Relaxed structures: P-31m SrSb2O6(10-12) on C2/c BiVO4(010)

1 cell of SrSb2O6(10-12) on 2 of BiVO4(010), with [1-210] along [001]; the film is strained by −3.3% and −3.5% in the plane and +4.2% along its normal. The learned potential PET-MAD placed the film on the substrate, for up to three pairs of terminations. DFT then relaxed up to 6 Å on each side of the interface, with the rest of the substrate held and the rest of the film rigid, and the same atoms of each slab alone.

The interface (16 Bi, 112 O, 16 Sb, 8 Sr and 16 V atoms), relaxed in r2SCAN+rVV10:
168
Lattice="5.1104 0 0 0.0033 10.2354 0 0 0 56" pbc="T T F"
O 2.406 1.825 6.782
O 0.123 3.327 6.811
O 2.408 6.943 6.782
O 0.125 8.445 6.811
V 1.275 2.559 7.737
V 1.276 7.677 7.737
Bi 3.843 5.098 7.768
Bi 3.845 10.215 7.768
O 0.452 1.229 8.623
O 2.111 3.873 8.634
O 0.453 6.346 8.623
O 2.112 8.99 8.634
O 3.075 1.259 9.58
O 4.592 3.86 9.581
O 3.077 6.377 9.58
O 4.594 8.977 9.581
Bi 1.28 0.001 10.483
V 3.83 2.558 10.479
Bi 1.282 5.119 10.483
V 3.832 7.675 10.479
O 5.068 1.871 11.42
O 2.597 3.245 11.424
O 5.07 6.989 11.42
O 2.599 8.363 11.424
O 2.556 0.724 12.511
O 0.001 4.394 12.511
O 2.557 5.841 12.511
O 0.003 9.512 12.511
V 3.833 0 13.427
Bi 1.278 2.559 13.432
V 3.834 5.118 13.427
Bi 1.28 7.677 13.432
O 4.546 1.271 14.349
O 3.121 3.847 14.349
O 4.548 6.388 14.349
O 3.123 8.965 14.349
O 1.991 1.271 15.417
O 0.566 3.847 15.417
O 1.992 6.388 15.417
O 0.568 8.965 15.417
V 1.278 0 16.339
Bi 3.834 2.559 16.334
V 1.279 5.118 16.339
Bi 3.835 7.677 16.334
O 0.001 0.724 17.255
O 2.556 4.394 17.255
O 0.002 5.841 17.255
O 2.558 9.512 17.255
O 2.555 1.835 18.293
O 0.001 3.282 18.293
O 2.557 6.953 18.293
O 0.003 8.4 18.293
Bi 3.833 0 19.215
V 1.278 2.559 19.209
Bi 3.834 5.118 19.215
V 1.28 7.676 19.209
O 0.565 1.288 20.131
O 1.992 3.83 20.131
O 0.567 6.406 20.131
O 1.993 8.947 20.131
O 3.12 1.288 21.199
O 4.547 3.829 21.199
O 3.122 6.406 21.199
O 4.548 8.947 21.199
Bi 1.278 0 22.116
V 3.834 2.559 22.121
Bi 1.279 5.118 22.116
V 3.835 7.677 22.121
O 0 1.835 23.037
O 2.557 3.282 23.037
O 0.002 6.953 23.037
O 2.558 8.4 23.037
O 2.548 0.705 24.085
O 5.094 4.413 24.072
O 2.55 5.871 24.113
O 5.077 9.511 24.077
Bi 1.336 2.532 24.99
V 3.842 5.133 24.999
Bi 1.26 7.667 25.027
V 3.824 10.216 25.006
O 4.565 1.246 25.876
O 3.115 3.872 25.915
O 3.124 8.92 25.942
O 4.583 6.348 25.97
O 1.976 1.252 26.869
O 0.562 3.802 27.011
O 2.006 6.511 27.021
O 0.517 8.959 27.065
V 1.32 0.034 27.884
Bi 4.037 2.565 27.862
V 1.306 5.155 27.851
Bi 3.755 7.824 27.933
O 2.659 4.47 28.7
O 2.652 9.614 28.74
O 0.187 0.816 28.888
O 0.18 5.756 28.905
O 4.705 3.275 29.867
O 3.204 6.748 30.144
Sb 3.716 4.825 30.442
O 0.504 8.355 30.973
Sr 4.041 1.305 31.304
O 2.525 3.923 31.545
O 3.117 9.269 31.659
Sb 4.066 7.522 31.81
O 4.796 5.665 31.863
O 0.857 0.461 32.56
Sb 1.484 8.808 32.646
O 2.468 7.1 32.871
O 3.141 1.796 33.514
Sr 1.46 4.987 33.516
O 5.01 8 33.507
O 0.543 2.789 34.051
Sb 1.508 1.084 34.335
O 2.115 9.45 34.442
O 3.423 4.275 34.972
Sb 4.059 2.416 35.146
O 5.023 0.712 35.416
O 0.568 5.702 35.876
Sr 4.063 8.809 35.928
O 2.442 1.683 35.987
O 3.107 6.662 36.478
Sb 4.068 4.955 36.723
O 4.707 3.092 36.882
O 0.862 8.104 37.379
Sb 1.501 6.242 37.538
O 2.463 4.536 37.784
Sr 1.506 2.389 38.334
O 3.127 9.515 38.273
O 4.998 5.498 38.392
O 0.549 0.242 38.883
Sb 1.514 8.771 39.128
O 2.153 6.908 39.288
O 3.415 1.684 39.784
Sb 4.057 10.058 39.943
O 5.019 8.352 40.19
O 0.57 3.095 40.679
Sr 4.062 6.205 40.74
O 2.444 9.315 40.798
O 3.106 4.058 41.289
Sb 4.067 2.351 41.534
O 4.706 0.489 41.694
O 0.861 5.5 42.19
Sb 1.5 3.639 42.349
O 2.462 1.933 42.596
O 3.126 6.911 43.084
Sr 1.508 10.021 43.145
O 4.997 2.895 43.204
O 0.538 7.892 43.671
Sb 1.504 6.183 43.92
O 2.147 4.322 44.093
O 3.438 9.369 44.697
Sb 4.059 7.504 44.766
O 5.017 5.784 45.008
Sr 4.079 3.566 45.491
O 0.604 0.513 45.63
O 2.407 6.801 45.56
O 3.125 1.476 46.28
Sb 4.106 9.997 46.498
O 4.703 8.081 46.574
O 0.818 2.96 46.989
Sb 1.515 1.084 47.354
O 3.158 4.79 47.485
O 2.484 9.564 47.559
Sr 1.635 7.202 47.788
O 5.053 0.27 48.156
Sb 1.806 3.893 48.394
O 2.2 2.087 48.983
O 0.893 5.278 49.215

The strained slab of P-31m SrSb2O6(10-12) alone (48 O, 16 Sb and 8 Sr atoms), relaxed in r2SCAN+rVV10:
72
Lattice="5.1104 0 0 0.0033 10.2354 0 0 0 33.6" pbc="T T F"
O 4.68 3.369 7.116
O 3.388 6.551 7.365
Sb 3.77 4.742 7.947
O 0.52 8.35 8.195
Sr 3.933 1.427 8.54
O 3.093 9.29 8.785
O 2.426 3.842 8.86
Sb 4.063 7.543 8.999
O 4.749 5.665 9.362
O 0.869 0.535 9.764
Sb 1.473 8.859 9.845
O 2.451 7.152 10.065
O 4.974 8.11 10.713
O 3.158 1.827 10.777
Sr 1.493 5.056 10.853
O 0.551 2.833 11.325
Sb 1.51 1.118 11.569
O 2.134 9.492 11.643
O 3.431 4.297 12.241
Sb 4.067 2.434 12.413
O 5.035 0.732 12.664
O 0.567 5.741 13.139
O 2.445 1.708 13.247
Sr 4.066 8.834 13.188
O 3.11 6.687 13.738
Sb 4.071 4.98 13.982
O 4.71 3.118 14.142
O 0.865 8.129 14.638
Sb 1.504 6.268 14.797
O 2.466 4.562 15.044
O 3.13 9.54 15.533
Sr 1.509 2.415 15.594
O 5.001 5.524 15.652
O 0.552 0.268 16.143
Sb 1.517 8.796 16.388
O 2.155 6.934 16.548
O 3.418 1.71 17.044
Sb 4.06 10.084 17.203
O 5.022 8.378 17.45
O 0.573 3.121 17.939
Sr 4.065 6.231 17.999
O 2.447 9.34 18.058
O 3.109 4.084 18.549
Sb 4.07 2.377 18.794
O 4.709 0.514 18.953
O 0.864 5.526 19.45
Sb 1.503 3.664 19.609
O 2.465 1.958 19.855
O 3.129 6.937 20.344
Sr 1.511 10.047 20.405
O 5 2.921 20.463
O 0.54 7.918 20.931
Sb 1.506 6.208 21.18
O 2.15 4.347 21.353
Sb 4.062 7.529 22.025
O 3.44 9.395 21.956
O 5.019 5.809 22.268
Sr 4.082 3.591 22.75
O 2.41 6.826 22.82
O 0.607 0.539 22.89
O 3.128 1.502 23.54
O 4.706 8.106 23.834
Sb 4.109 10.023 23.757
O 0.821 2.986 24.248
Sb 1.518 1.109 24.614
O 3.161 4.816 24.744
O 2.487 9.59 24.819
Sr 1.638 7.227 25.048
O 5.056 0.295 25.416
Sb 1.809 3.919 25.654
O 2.203 2.112 26.243
O 0.896 5.304 26.475

The interface (16 Bi, 112 O, 16 Sb, 8 Sr and 16 V atoms), relaxed in r2SCAN+rVV10:
168
Lattice="5.1104 0 0 0.0033 10.2354 0 0 0 56" pbc="T T F"
O 2.017 1.145 6.756
O 0.517 3.979 6.76
O 2.018 6.263 6.756
O 0.519 9.097 6.76
V 1.276 0.001 7.698
Bi 3.841 2.563 7.731
V 1.277 5.119 7.698
Bi 3.843 7.68 7.731
O 5.075 0.831 8.604
O 2.606 4.291 8.584
O 5.077 5.949 8.604
O 2.608 9.409 8.584
O 2.585 1.801 9.543
O 5.09 3.321 9.536
O 2.587 6.919 9.543
O 5.092 8.439 9.536
Bi 3.835 -0.001 10.441
V 1.279 2.558 10.439
Bi 3.837 5.117 10.441
V 1.281 7.675 10.439
O 0.594 1.327 11.385
O 1.96 3.794 11.379
O 0.595 6.445 11.385
O 1.961 8.912 11.379
O 3.12 1.288 12.487
O 4.547 3.829 12.487
O 3.122 6.406 12.487
O 4.548 8.947 12.487
Bi 1.278 0 13.403
V 3.834 2.559 13.409
Bi 1.279 5.118 13.403
V 3.835 7.677 13.409
O 0 1.835 14.325
O 2.557 3.282 14.325
O 0.002 6.953 14.325
O 2.558 8.4 14.325
O 2.556 0.724 15.363
O 0.001 4.394 15.363
O 2.557 5.841 15.363
O 0.003 9.512 15.363
V 3.833 0 16.279
Bi 1.278 2.559 16.284
V 3.834 5.118 16.279
Bi 1.28 7.677 16.284
O 4.546 1.271 17.201
O 3.121 3.847 17.201
O 4.548 6.388 17.201
O 3.123 8.965 17.201
O 1.991 1.271 18.269
O 0.566 3.847 18.269
O 1.992 6.388 18.269
O 0.568 8.965 18.269
V 1.278 0 19.191
Bi 3.834 2.559 19.186
V 1.279 5.118 19.191
Bi 3.835 7.677 19.186
O 0.001 0.724 20.107
O 2.556 4.394 20.107
O 0.002 5.841 20.107
O 2.558 9.512 20.107
O 2.555 1.835 21.145
O 0.001 3.282 21.145
O 2.557 6.953 21.145
O 0.003 8.4 21.145
Bi 3.833 0 22.066
V 1.278 2.559 22.061
Bi 3.834 5.118 22.066
V 1.28 7.676 22.061
O 0.565 1.288 22.983
O 1.992 3.83 22.983
O 0.567 6.406 22.983
O 1.993 8.947 22.983
O 3.108 1.338 23.991
O 4.568 3.808 24.017
O 3.127 6.381 24.108
O 4.491 8.88 24.139
Bi 1.311 0.054 24.944
V 3.889 2.551 24.953
Bi 1.343 5.107 25.008
V 3.811 7.637 25.069
O 0.119 1.869 25.787
O 2.726 3.422 25.923
O 5.101 6.912 25.999
O 2.513 8.391 25.958
O 2.785 0.807 26.564
O 2.6 5.971 26.883
O 0.088 9.481 27.02
O 0.196 4.327 27.101
V 3.778 0.044 27.708
V 3.87 5.176 27.778
Bi 1.278 7.769 27.841
Bi 1.454 2.712 27.915
O 2.746 9.3 28.559
O 4.283 1.43 28.655
O 3.041 4.071 28.788
O 4.516 6.251 28.848
O 4.949 9.56 30.034
O 0.92 2.757 30.088
Sb 4.985 1.218 30.587
O 1.914 7.897 30.961
Sr 4.341 4.529 31.088
O 3.604 2.049 31.492
O 4.496 6.967 31.633
Sb 0.344 8.705 31.782
O 0.902 0.403 32.053
O 2.291 5.493 32.503
Sb 2.857 7.401 32.635
O 3.811 9.136 32.783
O 4.473 4.152 33.506
O 1.265 8.215 33.486
Sr 2.773 0.956 33.597
O 1.904 3.174 34.105
Sb 2.845 4.898 34.327
O 3.467 6.773 34.44
O 4.759 1.711 34.984
Sb 0.287 3.576 35.144
O 1.24 5.293 35.384
O 1.899 0.277 35.887
Sr 0.291 7.423 35.936
O 3.782 4.314 35.994
O 4.447 9.57 36.486
Sb 0.296 1.042 36.73
O 0.935 2.904 36.89
O 2.201 8.128 37.386
Sb 2.841 9.99 37.545
O 3.801 1.46 37.792
Sr 2.845 3.607 38.342
O 4.465 6.718 38.281
O 1.225 0.498 38.4
O 1.89 5.754 38.891
Sb 2.853 7.461 39.136
O 3.493 9.324 39.296
O 4.755 4.312 39.792
Sb 0.285 6.174 39.951
O 1.248 7.88 40.197
O 1.909 2.902 40.686
Sr 0.292 10.027 40.747
O 3.783 6.918 40.806
O 4.444 1.938 41.297
Sb 0.297 3.645 41.541
O 0.936 5.508 41.701
O 2.198 0.496 42.197
Sb 2.839 2.358 42.357
O 3.802 4.064 42.603
O 4.466 9.321 43.092
O 1.226 3.102 43.211
Sr 2.846 6.211 43.153
O 1.877 8.34 43.678
Sb 2.844 10.049 43.928
O 3.486 1.675 44.101
O 4.776 6.863 44.704
Sb 0.288 8.728 44.773
O 1.244 0.213 45.016
Sr 0.308 2.431 45.498
O 1.945 5.483 45.638
O 3.747 9.431 45.568
O 4.465 4.521 46.288
Sb 0.334 6.235 46.505
O 0.932 8.151 46.582
O 2.157 3.037 46.996
Sb 2.855 4.913 47.362
O 4.496 1.206 47.492
O 3.823 6.668 47.567
Sr 2.975 9.03 47.795
O 1.284 5.727 48.164
Sb 3.144 2.103 48.401
O 3.539 3.91 48.991
O 2.231 0.719 49.223
